Relaxed structures: amorphous Zr52Hf37Sc11 oxide

A learned potential made each cell by melting and quenching, and DFT then relaxed it at 0 K.

A cell of the glass, with its volume free (Hf13O68Sc4Zr18), relaxed in r2SCAN+rVV10:
103
Lattice="10.8366 0 0 0 10.8366 0 0 0 10.8366" pbc="T T T"
O 7.07 5.081 0.216
O 1.269 5.871 0.271
O 0.613 10.346 0.472
O 3.81 5.772 0.687
O 3.439 0.741 0.793
O 10.022 7.811 0.797
O 9.122 0.13 0.91
O 4.305 8.578 0.869
Zr 8.139 6.857 1.046
O 4.051 3.213 1.194
Zr 1.491 1.111 1.342
O 9.336 3.125 1.269
O 1.218 3.187 1.354
Zr 2.513 7.337 1.353
O 7.59 8.853 1.366
Zr 5.591 4.803 1.633
Hf 10.758 4.756 1.56
O 6.35 0.113 1.676
O 6.345 2.748 1.822
O 6.232 6.832 1.895
Zr 8.006 1.605 1.961
Hf 10.163 9.524 2.002
Zr 4.769 1.35 2.282
O 1.381 8.833 2.282
Zr 5.689 8.822 2.372
O 9.233 5.655 2.533
Zr 2.701 3.83 2.653
O 1.671 5.676 2.792
O 0.365 0.411 3.005
O 2.716 1.765 3.118
O 3.621 7.73 3.103
O 4.334 10.301 3.215
O 6.866 4.765 3.348
O 4.301 5.062 3.278
O 8.671 0.056 3.389
O 9.533 8.393 3.521
O 8.389 2.485 3.792
O 10.761 3.535 3.788
Zr 2.501 9.433 3.836
O 4.981 2.433 4.089
Zr 8.738 4.481 4.177
O 6.535 8.5 4.301
Hf 9.976 1.414 4.403
Zr 3.018 6.401 4.576
O 2.647 3.862 4.701
Zr 8.468 9.358 4.826
Hf 5.596 4.319 4.854
O 1.452 7.947 4.866
O 2.284 0.094 5.256
Hf 3.382 1.926 5.342
O 3.76 8.54 5.488
O 9.934 5.425 5.582
O 4.864 6.134 5.557
Zr 0.796 4.049 5.686
O 9.433 0.107 5.81
O 7.367 4.322 5.875
O 9.878 2.648 6.121
O 1.789 5.81 6.051
Hf 5.665 7.982 6.106
O 9.505 8.282 6.289
O 4.628 3.366 6.423
O 4.474 0.622 6.537
O 7.104 9.465 6.615
O 1.827 2.416 6.661
Zr 0.511 7.317 6.661
Hf 3.071 9.92 6.843
O 7.116 1.682 7.335
Sc 9.118 4.625 7.34
O 6.852 6.981 7.438
O 1.393 8.993 7.411
Sc 9.086 1.157 7.503
O 0.28 4.352 7.646
O 4.803 9.092 7.683
Zr 5.992 0.064 7.917
Hf 5.872 3.23 7.918
Zr 8.42 8.32 8.039
O 0.105 0.67 8.141
O 9.63 6.494 8.144
Hf 0.843 2.601 8.461
O 1.468 6.539 8.522
O 7.467 4.379 8.614
O 8.076 10.378 8.747
O 5.035 1.747 8.937
O 9.593 2.821 8.884
O 2.964 10.443 8.861
O 4.879 4.537 9.146
O 10.234 8.76 9.13
Sc 6.308 6.102 9.205
O 4.466 7.048 9.176
O 2.413 3.686 9.282
Zr 0.947 10.14 9.342
Zr 3.008 5.587 9.579
Hf 10.783 6.897 9.846
Hf 4.04 8.917 9.767
O 5.686 10.151 9.845
O 7.661 7.555 9.911
O 1.553 1.508 10.086
Sc 3.559 2.235 10.177
Hf 8.389 3.508 10.339
O 2.107 8.27 10.344
O 7.549 1.697 10.576
O 9.651 5.304 10.692
Hf 7.512 10.356 10.735

A cell of the glass, with its volume free (Hf13O68Sc4Zr18), relaxed in r2SCAN+rVV10:
103
Lattice="10.8469 0 0 0 10.8469 0 0 0 10.8469" pbc="T T T"
O 6.805 10.021 0.112
O 4.519 10.659 0.053
Hf 2.506 10.169 0.22
O 0.164 2.144 0.271
O 3.527 2.508 0.273
O 4.152 5.439 0.333
Zr 10.297 8.658 0.366
O 9.213 10.448 0.423
Zr 9.85 3.872 0.619
O 3.585 8.387 0.665
Sc 7.992 6.392 0.837
Hf 2.591 6.481 1.022
Hf 5.32 4.17 1.407
O 0.804 10.283 1.44
O 5.957 2.218 1.514
O 0.841 7.519 1.468
Sc 10.188 0.909 1.611
O 9.575 5.454 1.841
O 8.824 8.108 1.757
Zr 7.46 9.742 2.022
O 6.162 8.102 2.143
O 3.272 10.673 2.123
O 9.191 2.717 2.2
O 1.677 5.008 2.181
O 6.657 5.487 2.16
O 4 3.565 2.74
O 3.647 6.92 2.765
Hf 4.248 8.937 2.794
Zr 0.126 6.318 3.004
O 5.721 10.464 2.985
O 8.77 0.112 3.062
Zr 4.751 1.474 3.057
O 0.585 1.84 3.09
Sc 1.716 0.01 3.415
Hf 2.058 3.397 3.612
Zr 6.721 6.881 3.789
O 2.952 1.586 3.965
O 10.801 4.535 4.091
Zr 9.872 2.697 4.156
O 2.676 9.207 4.181
O 0.15 9.853 4.29
O 1.623 6.82 4.398
O 7.582 8.779 4.468
O 5.806 2.041 4.598
O 5.412 5.57 4.624
O 5.096 8.093 4.595
O 10.151 7.18 4.692
Hf 3.57 6.527 4.834
O 2.819 4.611 4.989
O 7.923 5.644 5.04
Hf 9.039 10.205 4.958
O 9.693 1.188 5.543
O 1.01 2.74 5.535
Hf 1.051 8.446 5.452
Zr 9.867 5.541 5.886
O 9.245 3.598 5.976
Zr 6.108 9.159 6.141
O 7.27 0.003 6.156
Hf 6.37 5.119 6.36
O 3.011 7.601 6.443
O 9.894 9.136 6.44
O 4.627 10.494 6.394
Hf 5.763 1.465 6.461
O 3.734 2.133 6.57
O 6.656 7.237 6.722
Zr 2.514 3.731 6.815
O 4.403 5.078 7.008
O 6.707 3.188 7.098
O 1.683 9.94 7.071
Zr 10.418 2.344 7.189
O 0.614 4.802 7.217
O 0.675 7.575 7.619
Zr 3.101 0.519 7.75
O 9.203 6.176 7.702
O 1.48 2.193 7.989
Hf 10.74 9.692 8.115
O 9.818 0.598 8.285
O 6.696 5.406 8.427
Hf 2.603 7.997 8.35
O 6.597 9.248 8.396
O 4.967 1.192 8.488
Zr 7.74 7.379 8.53
O 9.558 3.385 8.783
O 2.944 4.092 8.851
Zr 0.169 5.914 8.935
O 3.635 9.606 8.928
Zr 7.582 3.546 9.02
O 4.459 7.245 8.973
Zr 4.609 5.232 9.116
O 9.177 8.911 9.179
Sc 8.108 10.659 9.515
O 2.231 0.724 9.679
O 7.325 1.66 9.696
O 1.993 6.635 9.758
O 1.04 9.126 9.825
Zr 1.862 2.751 10.07
O 5.669 3.712 10.119
Hf 5.291 8.883 10.061
O 9.679 6.786 10.295
O 6.79 7.337 10.301
Zr 5.305 1.565 10.44
O 0.656 4.528 10.388
O 8.093 4.521 10.751

A cell of the glass, with its volume free (Hf12O66Sc4Zr18), relaxed in r2SCAN+rVV10:
100
Lattice="10.7269 0 0 0 10.7269 0 0 0 10.7269" pbc="T T T"
Hf 0.483 2.931 0.43
Hf 1.813 10.541 0.436
Zr 8.957 0.513 0.452
O 7.4 5.052 0.624
O 4.498 4.912 0.711
Zr 5.676 1.21 0.783
O 7.397 2.469 0.854
O 6.231 7.461 0.932
O 10.603 10.275 1.138
O 2.045 1.711 1.19
O 9.943 4.446 1.192
O 4.215 10.307 1.298
O 2.018 5.792 1.354
O 1.832 8.601 1.365
O 7.224 0.043 1.625
Zr 3.309 3.477 1.63
Sc 8.335 7.544 1.805
O 9.881 1.972 1.869
O 10.308 7.192 2.199
Hf 8.425 3.624 2.337
Zr 5.617 5.832 2.273
O 4.619 1.929 2.43
O 1.36 3.525 2.493
Zr 0.466 5.43 2.598
O 8.837 9.207 2.644
Zr 0.216 9.079 2.803
O 1.714 10.585 2.766
O 6.723 4.32 3.17
Hf 3.674 0.105 3.261
O 4.229 4.219 3.337
Zr 0.742 1.64 3.392
O 4.435 6.795 3.411
O 7.28 6.917 3.418
Zr 7.83 0.048 3.629
O 7.757 2.106 3.663
O 9.626 4.48 3.807
Zr 5.771 2.709 4.067
O 9.933 0.198 4.155
O 1.503 6.082 4.232
O 5.711 0.48 4.269
O 2.662 1.575 4.33
O 3.806 9.412 4.519
O 0.875 9.017 4.764
Zr 3.553 5.639 4.86
O 0.344 2.581 5.084
O 9.616 7.629 5.23
O 7.787 9.519 5.203
Hf 7.634 7.329 5.341
O 2.773 4.03 5.655
Hf 0.925 7.249 5.769
Zr 9.872 4.133 5.86
O 7.99 5.407 5.925
Zr 9.836 9.677 5.948
O 5.836 2.993 5.959
Hf 5.079 9.906 5.965
Hf 2.275 2.269 6.294
O 5.118 5.624 6.269
O 2.851 6.992 6.323
O 5.914 8.064 6.304
O 3.55 0.631 6.756
O 0.129 5.662 6.854
O 0.903 0.66 7.108
O 8.74 3.08 7.101
Zr 6.605 4.441 7.098
O 9.059 0.22 7.291
O 6.107 0.29 7.3
O 0.521 8.641 7.305
O 0.708 3.206 7.408
O 3.873 9.059 7.488
O 8.641 8.355 7.573
Zr 4.442 7.125 7.698
Zr 2.15 10.005 7.929
O 3.482 2.892 8.006
Hf 10.082 1.756 8.136
Sc 7.435 9.957 8.335
Sc 4.694 1.258 8.425
Zr 1.027 4.844 8.596
O 7.967 5.234 8.659
O 2.89 5.682 8.659
O 6.164 3.175 8.823
O 5.497 5.661 8.78
O 6.246 8.249 9.047
Hf 9.996 8.243 9.073
Zr 4.165 4.171 9.423
O 3.02 0.195 9.48
O 8.479 1.602 9.487
O 10.13 3.624 9.498
O 0.445 6.563 9.562
O 1.127 9.133 9.668
Zr 7.974 3.585 9.834
O 8.897 9.789 9.821
O 5.886 0.063 9.875
Hf 7.069 6.57 9.899
O 3.742 7.807 9.909
O 0.268 1.204 10.012
O 2.051 3.873 10.287
O 8.79 7.36 10.485
O 4.369 2.458 10.619
Hf 2.031 7.22 10.704
Sc 5.149 8.955 10.653

A cell of the glass, with its volume free (Hf13O68Sc4Zr18), relaxed in r2SCAN+rVV10:
103
Lattice="10.8913 0 0 0 10.8913 0 0 0 10.8913" pbc="T T T"
Zr 7.844 4.438 0.335
O 8.597 10.05 0.259
O 1.188 1.993 0.445
O 4.573 5.931 0.39
O 6.327 0.404 0.553
O 6.052 3.517 0.656
Zr 10.347 0.784 0.801
Zr 2.439 9.003 0.864
Hf 5.48 7.643 0.959
O 6.85 6.088 1.301
O 0.703 10.092 1.272
Sc 4.541 0.912 1.442
O 0.519 4.436 1.457
O 9.274 7.589 1.51
Zr 2.372 3.494 1.642
O 1.283 7.69 1.911
O 3.302 10.392 2.116
O 8.746 4.802 2.213
Sc 7.414 10.485 2.156
Sc 5.342 4.79 2.329
O 3.866 7.831 2.257
O 9.932 2.182 2.413
O 6.42 8.733 2.462
Hf 10.55 8.807 2.538
O 9.547 10.589 2.497
O 3.336 5.08 2.593
O 3.729 2.297 2.686
Zr 7.969 6.675 2.988
O 5.653 0.436 3.079
Zr 10.436 4.13 3.259
O 1.423 3.085 3.391
Zr 2.29 6.656 3.525
O 6.27 3.534 3.647
Zr 4.408 9.388 3.642
O 6.12 6.13 3.703
O 0.121 6.25 3.853
O 8.726 8.404 3.996
O 7.908 0.436 4.137
Sc 9.876 1.122 4.099
Hf 2.668 1.806 4.428
O 0.389 8.9 4.363
Hf 6.329 1.778 4.569
O 2.923 8.306 4.568
O 0.889 0.725 4.842
O 8.581 5.849 4.771
O 3.282 10.786 4.927
O 10.217 2.982 4.989
O 2.29 5.576 5.198
O 5.585 9.663 5.221
Zr 6.711 4.966 5.36
Zr 10.08 7.397 5.418
O 4.573 1.873 5.506
Hf 7.658 9.679 5.508
Hf 1.672 9.741 5.744
O 7.267 3.061 5.972
O 4.877 4.992 5.958
O 2.088 2.836 6.055
O 7.049 7.963 6.308
O 6.781 0.517 6.436
O 9.463 9.242 6.356
O 9.44 0.931 6.609
Zr 3.118 4.526 6.599
Hf 0.219 2.139 6.728
O 0.895 8.076 6.747
Hf 4.673 0.112 6.755
O 3.25 9.474 7.087
O 9.986 6.308 7.154
O 7.21 5.661 7.326
O 0.925 0.148 7.368
Zr 7.846 1.977 7.639
O 9.595 3.237 7.714
O 2.161 5.612 8.008
O 3.537 1.078 8.086
Zr 6.674 7.515 8.139
Zr 8.855 5.008 8.238
Zr 9.988 10.257 8.178
O 5.556 9.628 8.313
Zr 0.701 6.982 8.409
O 1.078 2.723 8.602
O 4.338 4.133 8.619
O 4.719 7.08 8.6
O 8.186 8.959 8.614
O 6.095 1.277 8.745
O 8.488 0.547 8.943
Hf 3.715 8.869 8.913
O 7.305 3.577 9.143
Hf 2.058 1.108 9.442
O 10.547 8.486 9.396
O 10.575 5.503 9.493
Hf 5.329 2.824 9.697
Hf 3.492 5.691 9.657
Hf 6.931 10.431 9.723
O 10.879 0.437 9.754
O 8.092 6.135 9.844
O 2.337 7.477 9.808
O 2.367 10.076 9.926
Zr 0.346 3.78 10.297
O 6.765 8.322 10.397
Zr 8.866 8.064 10.479
O 2.332 4.396 10.636
O 3.757 1.919 10.7
O 9.392 3.152 10.807
O 4.397 9.035 10.86

A cell of the glass, with its volume free (Hf13O68Sc4Zr18), relaxed in r2SCAN+rVV10:
103
Lattice="10.8929 0 0 0 10.8929 0 0 0 10.8929" pbc="T T T"
O 7.142 6.956 0.167
O 3.641 10.71 0.2
O 1.266 7.683 0.511
O 8.995 1.143 0.599
O 2.367 2.293 0.647
Zr 5.526 5.908 0.618
O 6.753 10.116 0.622
O 9.553 5.972 0.783
O 3.942 7.09 1.004
O 5.003 3.94 1.129
O 9.196 8.592 1.098
O 5.522 1.301 1.29
Hf 3.078 3.909 1.641
Hf 0.187 9.278 1.577
O 0.664 0.523 1.726
Hf 6.643 2.849 1.693
O 1.539 5.284 1.713
O 2.277 9.326 1.818
O 9.843 3.275 1.892
Zr 2.712 0.551 1.989
Sc 8.006 7.266 1.965
O 6.889 5.304 2.211
Zr 10.514 5.182 2.392
Sc 2.315 7.135 2.392
Hf 9.825 1.234 2.553
Hf 6.168 10.676 2.588
O 7.721 1.336 2.913
O 6.998 8.842 2.869
O 0.293 7.474 2.961
O 3.152 2.382 3.133
O 9.873 10.142 3.193
O 4.23 10.484 3.192
O 3.702 5.027 3.415
O 8.984 6.174 3.436
O 6.174 3.188 3.633
O 1.683 10.862 4.032
O 3.066 7.684 4.115
Hf 7.259 5.064 4.269
O 10.541 1.534 4.384
O 0.414 5.152 4.366
O 6.417 6.926 4.442
Hf 4.356 3.438 4.57
O 6.556 10.764 4.591
O 8.363 3.416 4.937
Zr 10.331 7.057 4.915
Hf 3.03 9.6 4.899
Zr 6.961 8.803 4.953
Zr 4.477 6.657 5.237
Zr 10.342 10.331 5.225
Zr 1.509 1.572 5.336
Zr 7.26 1.707 5.291
O 5.551 4.845 5.414
O 8.992 8.633 5.44
O 4.923 8.789 5.445
O 0.731 8.717 5.458
O 5.341 2.024 5.795
O 2.691 3.164 5.785
O 8.62 5.799 5.879
O 3.201 0.48 6.01
O 8.61 0.31 6.169
Hf 1.33 4.736 6.216
O 3.067 5.709 6.343
O 10.841 3.326 6.583
O 0.577 0.518 6.667
O 0.322 6.439 6.666
Zr 9.036 4.112 6.824
O 2.9 8.681 6.813
O 6.804 8.849 7.069
O 7.496 2.805 7.305
O 5.011 6.788 7.343
Zr 4.159 1.592 7.497
Zr 1.103 8.113 7.728
Zr 4.792 8.762 7.676
O 10.432 9.491 7.741
Hf 8.399 9.774 7.7
O 4.617 3.636 7.846
O 5.03 10.787 8.085
O 1.827 4.491 8.246
Zr 3.768 5.43 8.367
O 2.401 1.52 8.559
Sc 0.668 0.148 8.77
O 8.567 4.763 8.835
Zr 6.441 3.546 8.915
O 7.731 0.096 9.1
O 2.624 7.061 9.103
O 1.917 9.523 9.119
O 10.769 6.929 9.164
O 8.478 8.499 9.305
O 5.431 1.918 9.438
O 10.8 1.927 9.487
O 5.544 5.308 9.583
Hf 1.717 3.026 9.709
O 4.855 8.863 9.731
Zr 8.915 6.597 9.851
Hf 5.443 0.029 10.186
Sc 1.252 5.994 10.348
O 0.212 4.209 10.511
O 2.947 4.628 10.465
O 10.67 10.107 10.579
Zr 9.526 2.977 10.664
Zr 2.99 8.74 10.679
Hf 8.644 10.094 10.71
O 7.478 3.356 10.779

A cell of the glass, with its volume free (Hf13O68Sc4Zr18), relaxed in r2SCAN+rVV10:
103
Lattice="10.8057 0 0 0 10.8057 0 0 0 10.8057" pbc="T T T"
O 9.51 5.681 0.231
O 2.569 7.686 0.162
O 0.551 9.162 0.181
O 9.794 0.578 0.306
O 6.951 3.592 0.297
Zr 7.533 1.444 0.398
O 1.896 3.355 0.594
Hf 4.546 7.994 0.593
O 5.351 1.266 0.763
O 4.251 3.951 0.949
Hf 2.761 5.448 1.017
O 6.395 8.652 0.999
Zr 3.369 2.025 1.061
O 8.993 2.953 1.216
O 9.23 8.17 1.274
Zr 0.126 2.295 1.488
O 0.967 6.098 1.613
O 1.672 0.86 1.748
O 7.316 6.264 1.708
Hf 10.207 9.923 1.74
O 7.835 0.081 1.949
O 4.046 9.653 1.96
O 4.175 6.605 2.087
Zr 7.718 4.297 2.169
Zr 6.055 9.972 2.554
O 10.122 0.925 2.895
O 1.07 9.371 2.886
O 0.683 3.317 3.092
O 2.696 4.834 3.133
O 3.429 1.745 3.23
O 9.207 5.136 3.179
Zr 8.617 7.237 3.165
Hf 2.702 10.522 3.177
Sc 0.443 5.347 3.41
O 7.817 2.678 3.464
O 6.876 8.503 3.589
O 10.575 7.161 3.744
O 6.271 4.716 3.787
O 9.377 9.44 3.773
Hf 4.489 5.637 3.869
O 6.434 0.691 3.952
Zr 8.544 0.686 4.101
Zr 2.356 3.113 4.394
O 4.442 9.975 4.608
Hf 0.363 8.753 4.732
O 4.785 7.249 4.944
O 8.231 6.864 5.074
O 2.062 10.036 5.085
Zr 7.366 3.568 5.192
O 3.851 4.259 5.309
O 0.979 1.97 5.363
O 0.888 4.711 5.425
O 1.883 7.444 5.527
O 8.935 2.054 5.626
Hf 6.732 8.085 5.572
Hf 5.395 0.61 5.704
O 7.081 10.209 5.984
O 5.919 2.594 6.119
Zr 3.493 8.575 6.079
O 10.672 10.05 6.249
O 3.417 1.557 6.252
O 8.743 4.5 6.3
Zr 10.498 3.349 6.364
O 10.451 7.2 6.693
Zr 1.534 0.471 6.767
O 6.618 6.322 6.8
O 5.375 8.601 7.108
Zr 4.158 3.337 7.215
Zr 1.462 6.185 7.219
O 8.229 8.334 7.153
Zr 8.617 6.254 7.368
O 3.393 6.947 7.527
O 2.371 4.201 7.6
O 2.827 9.848 7.593
O 5.485 0.361 7.747
O 0.458 2.086 7.826
Zr 10.193 8.897 7.936
O 10.589 4.792 8.069
Hf 7.012 9.769 8.131
O 5.165 4.754 8.15
Hf 5.302 6.79 8.26
O 8.894 10.448 8.422
O 1.116 7.851 8.693
O 0.677 10.512 8.678
Hf 10.016 1.128 9.201
O 4.361 2.544 9.227
O 7.676 5.542 9.172
O 6.67 8.049 9.25
Sc 1.333 3.756 9.303
O 8.284 2.168 9.35
O 9.434 7.603 9.374
Hf 4.809 0.522 9.63
Hf 2.195 9.403 9.685
O 4.271 9.318 9.819
O 6.785 0.004 9.933
Sc 8.884 4.072 10.041
O 1.687 5.561 9.956
Sc 5.366 4.221 10.108
O 10.625 2.863 10.19
O 2.869 0.608 10.312
O 4.929 6.269 10.296
Zr 0.313 7.064 10.704
Zr 7.864 7.178 10.723
